Relaxed structures from a DFT study of PH adsorbed on Rh(111)

They can include metastable forms and reference structures, such as a clean host or a free molecule. Learned potentials proposed many of the starting structures, and made any amorphous part.

A slab (HPRh64), relaxed in rev-vdW-DF2 with the first 32 atoms held:
66
Lattice="10.7803 0 0 -5.3901 9.336 0 0 0 22.5" pbc="T T F"
Rh 0 1.556 6
Rh 2.695 1.556 6
Rh 5.39 1.556 6
Rh 8.085 1.556 6
Rh -1.347 3.89 6
Rh 1.347 3.89 6
Rh 4.043 3.89 6
Rh 6.738 3.89 6
Rh -2.695 6.224 6
Rh 0 6.224 6
Rh 2.695 6.224 6
Rh 5.39 6.224 6
Rh -4.043 8.558 6
Rh -1.348 8.558 6
Rh 1.348 8.558 6
Rh 4.043 8.558 6
Rh 1.347 0.778 8.2
Rh 4.043 0.778 8.2
Rh 6.738 0.778 8.2
Rh 9.433 0.778 8.2
Rh 0 3.112 8.2
Rh 2.695 3.112 8.2
Rh 5.39 3.112 8.2
Rh 8.085 3.112 8.2
Rh -1.347 5.446 8.2
Rh 1.347 5.446 8.2
Rh 4.043 5.446 8.2
Rh 6.738 5.446 8.2
Rh -2.695 7.78 8.2
Rh 0 7.78 8.2
Rh 2.695 7.78 8.2
Rh 5.39 7.78 8.2
Rh -0.002 0.004 10.364
Rh 2.699 0.011 10.376
Rh 5.381 0.01 10.37
Rh 8.079 0.004 10.363
Rh 1.355 2.337 10.372
Rh 4.037 2.338 10.37
Rh 6.724 2.337 10.37
Rh 9.428 2.336 10.37
Rh 0.004 4.665 10.364
Rh 2.695 4.66 10.371
Rh 5.383 4.659 10.376
Rh 8.073 4.667 10.365
Rh -1.353 7.013 10.365
Rh 1.344 7.005 10.37
Rh 4.038 7.002 10.364
Rh 6.73 7.006 10.366
Rh -0.022 1.556 12.536
Rh 8.093 1.56 12.537
Rh -1.358 3.896 12.53
Rh 1.306 3.914 12.531
Rh 6.758 3.909 12.531
Rh -2.699 6.227 12.527
Rh -0.01 6.23 12.53
Rh 2.684 6.243 12.536
Rh 5.387 6.242 12.536
Rh -1.354 8.531 12.531
Rh 1.348 8.55 12.537
Rh -4.059 8.553 12.535
Rh 4.037 8.562 12.527
Rh 2.614 1.522 12.616
Rh 5.461 1.515 12.614
Rh 4.032 3.978 12.615
P 4.042 2.336 14.118
H 4.048 2.339 15.551

A slab (HPRh64), relaxed in rev-vdW-DF2 with the first 32 atoms held:
66
Lattice="10.7803 0 0 -5.3901 9.336 0 0 0 22.5" pbc="T T F"
Rh 0 1.556 6
Rh 2.695 1.556 6
Rh 5.39 1.556 6
Rh 8.085 1.556 6
Rh -1.347 3.89 6
Rh 1.347 3.89 6
Rh 4.043 3.89 6
Rh 6.738 3.89 6
Rh -2.695 6.224 6
Rh 0 6.224 6
Rh 2.695 6.224 6
Rh 5.39 6.224 6
Rh -4.043 8.558 6
Rh -1.348 8.558 6
Rh 1.348 8.558 6
Rh 4.043 8.558 6
Rh 1.347 0.778 8.2
Rh 4.043 0.778 8.2
Rh 6.738 0.778 8.2
Rh 9.433 0.778 8.2
Rh 0 3.112 8.2
Rh 2.695 3.112 8.2
Rh 5.39 3.112 8.2
Rh 8.085 3.112 8.2
Rh -1.347 5.446 8.2
Rh 1.347 5.446 8.2
Rh 4.043 5.446 8.2
Rh 6.738 5.446 8.2
Rh -2.695 7.78 8.2
Rh 0 7.78 8.2
Rh 2.695 7.78 8.2
Rh 5.39 7.78 8.2
Rh 2.684 0.004 10.367
Rh 5.392 0.002 10.366
Rh 8.088 0.008 10.379
Rh 10.768 0.007 10.376
Rh 1.342 2.336 10.365
Rh 4.038 2.338 10.367
Rh 6.732 2.337 10.36
Rh 9.427 2.327 10.379
Rh -0.008 4.665 10.368
Rh 2.691 4.67 10.365
Rh 5.385 4.67 10.367
Rh 8.085 4.665 10.366
Rh -1.354 7.006 10.361
Rh 1.346 7.011 10.368
Rh 4.038 7.006 10.365
Rh 6.729 7.01 10.367
Rh 2.693 1.563 12.531
Rh 5.376 1.561 12.529
Rh -1.357 3.932 12.544
Rh 1.344 3.897 12.528
Rh 4.034 3.895 12.532
Rh 6.726 3.9 12.529
Rh -2.702 6.227 12.527
Rh -0.005 6.227 12.528
Rh 2.687 6.224 12.528
Rh 5.383 6.222 12.531
Rh -4.015 8.542 12.546
Rh 1.306 8.545 12.544
Rh -1.353 8.563 12.527
Rh 0.053 1.588 12.625
Rh 8.013 1.598 12.631
Rh 4.041 8.496 12.625
P 9.419 0.786 14.152
H 9.408 0.792 15.582
